Relaxed structures: P42/mnm MgF2(110) on Pnma YF3(010)

3 cells of MgF2(110) on 2 of YF3(010), with [1-10] along [100]; the film is strained by −1.8% and −4.4% in the plane and +1.6% along its normal. The learned potential PET-MAD placed the film on the substrate, for up to three pairs of terminations. DFT then relaxed up to 6 Å on each side of the interface, with the rest of the substrate held and the rest of the film rigid, and the same atoms of each slab alone.

The strained slab of P42/mnm MgF2(110) alone (72 F and 36 Mg atoms), relaxed in r2SCAN+rVV10:
108
Lattice="0 6.3697 0 -8.6792 0 0 0 0 33.6" pbc="T T F"
F -8.151 4.787 7.176
F -5.258 4.786 7.175
F -2.365 4.787 7.176
F -6.704 2.684 8.279
F -3.811 2.684 8.278
F -0.918 2.684 8.278
Mg -6.705 4.661 8.352
Mg -3.812 4.661 8.352
Mg -0.918 4.661 8.352
F -6.705 0.245 8.579
F -3.811 0.245 8.58
F -0.918 0.245 8.581
Mg -8.151 1.484 8.645
Mg -5.258 1.484 8.645
Mg -2.365 1.484 8.645
F -8.151 4.564 9.795
F -5.258 4.563 9.795
F -2.365 4.563 9.795
F -8.15 1.578 10.555
F -5.257 1.578 10.555
F -2.364 1.579 10.555
Mg -8.15 4.688 11.781
Mg -5.257 4.688 11.781
Mg -2.364 4.688 11.781
F -6.704 5.974 11.777
F -3.81 5.974 11.778
F -0.917 5.974 11.777
Mg -6.703 1.518 11.88
Mg -3.81 1.518 11.88
Mg -0.917 1.518 11.88
F -6.703 3.426 11.883
F -3.811 3.426 11.882
F -0.917 3.426 11.883
F -8.15 1.502 13.166
F -5.257 1.502 13.166
F -2.364 1.502 13.166
F -8.15 4.689 13.828
F -5.256 4.689 13.828
F -2.364 4.689 13.828
F -6.703 0.233 15.145
F -3.81 0.233 15.145
F -0.917 0.233 15.145
Mg -8.149 1.503 15.145
Mg -5.256 1.503 15.145
Mg -2.363 1.503 15.145
F -6.703 2.773 15.145
F -3.81 2.773 15.145
F -0.917 2.773 15.145
Mg -6.703 4.688 15.145
Mg -3.81 4.688 15.145
Mg -0.917 4.688 15.145
F -8.15 4.687 16.462
F -5.257 4.687 16.462
F -2.364 4.687 16.462
F -8.15 1.504 17.123
F -5.256 1.504 17.123
F -2.364 1.504 17.123
Mg -6.703 1.503 18.441
Mg -3.81 1.503 18.441
Mg -0.917 1.503 18.441
F -6.703 3.418 18.441
F -3.81 3.418 18.441
F -0.917 3.418 18.441
Mg -8.149 4.688 18.441
Mg -5.256 4.688 18.441
Mg -2.363 4.688 18.441
F -6.703 5.958 18.441
F -3.81 5.958 18.441
F -0.917 5.958 18.441
F -8.15 1.502 19.758
F -5.257 1.502 19.758
F -2.364 1.502 19.758
F -8.15 4.689 20.419
F -5.256 4.689 20.419
F -2.364 4.689 20.419
Mg -6.703 4.69 21.7
Mg -3.81 4.69 21.7
Mg -0.917 4.69 21.7
F -6.704 0.23 21.75
F -3.811 0.23 21.75
F -0.918 0.23 21.75
Mg -8.15 1.504 21.798
Mg -5.257 1.504 21.798
Mg -2.364 1.504 21.798
F -6.704 2.78 21.76
F -3.811 2.78 21.76
F -0.917 2.78 21.76
F -8.15 4.697 23.028
F -5.257 4.697 23.028
F -2.364 4.697 23.028
F -8.149 1.495 23.789
F -5.256 1.495 23.789
F -2.363 1.495 23.789
Mg -8.149 4.689 24.929
Mg -5.256 4.689 24.929
Mg -2.363 4.689 24.929
Mg -6.703 1.502 25.223
Mg -3.809 1.502 25.223
Mg -0.916 1.502 25.223
F -6.703 3.465 25.158
F -3.81 3.465 25.158
F -0.917 3.465 25.158
F -6.702 5.908 25.186
F -3.809 5.908 25.186
F -0.916 5.908 25.186
F -8.149 1.517 26.42
F -5.256 1.517 26.42
F -2.363 1.517 26.42
